Relaxed surfaces of CsAs4O6I (P6/mmm)

Miller indices refer to the conventional cell with roughly a = 5.3 Å, c = 9.5 Å. A slab's termination, or an adsorbate's site, needn't be the most stable one. Unless it was free, the lattice is the bulk crystal's, which may come from another functional.

A (0001) slab (24 As, 6 Cs, 6 I and 36 O atoms), relaxed in r2SCAN+rVV10 with the first 26 atoms held:
72
Lattice="5.3003 0 0 0 9.1803 0 0 0 45.2473" pbc="T T F"
I 0 0 17.812
I 2.65 4.59 17.812
As 2.65 1.53 19.755
As 0 3.06 19.755
As 0 6.12 19.755
As 2.65 7.65 19.755
O 2.65 0 20.725
O 1.325 2.295 20.725
O 3.975 2.295 20.725
O 0 4.59 20.725
O 1.325 6.885 20.725
O 3.975 6.885 20.725
Cs 0 0 22.624
Cs 2.65 4.59 22.624
O 2.65 0 24.522
O 1.325 2.295 24.522
O 3.975 2.295 24.522
O 0 4.59 24.522
O 1.325 6.885 24.522
O 3.975 6.885 24.522
As 2.65 1.53 25.492
As 0 3.06 25.492
As 0 6.12 25.492
As 2.65 7.65 25.492
I 0 0 27.435
I 2.65 4.59 27.435
I 0 0 8.521
As 2.65 1.53 10.064
As 0 3.056 10.137
As 0 6.125 10.137
As 2.65 7.651 10.064
O 2.65 0 11.022
O 1.342 2.319 11.075
O 3.959 2.319 11.075
O 0 4.59 11.116
O 1.342 6.862 11.075
O 3.959 6.862 11.075
Cs 0 0 12.946
Cs 2.65 4.59 13.034
O 2.65 0 14.889
O 1.324 2.294 14.897
O 3.976 2.294 14.897
O 0 4.59 14.905
O 1.324 6.887 14.897
O 3.976 6.887 14.897
As 2.65 1.527 15.863
As 0 3.057 15.87
As 0 6.124 15.87
As 2.65 7.653 15.863
As 2.65 1.533 29.377
As 0 3.063 29.384
As 0 6.117 29.384
As 2.65 7.647 29.377
O 2.65 0 30.342
O 1.326 2.297 30.351
O 3.974 2.297 30.351
O 0 4.59 30.358
O 1.326 6.884 30.351
O 3.974 6.884 30.351
Cs 0 0 32.214
Cs 2.65 4.59 32.301
O 2.65 0 34.132
O 1.309 2.272 34.172
O 3.992 2.272 34.172
O 0 4.59 34.225
O 1.309 6.909 34.172
O 3.992 6.909 34.172
As 2.65 1.535 35.111
As 2.65 7.646 35.111
As 0 3.061 35.184
As 0 6.12 35.184
I 2.65 4.59 36.726
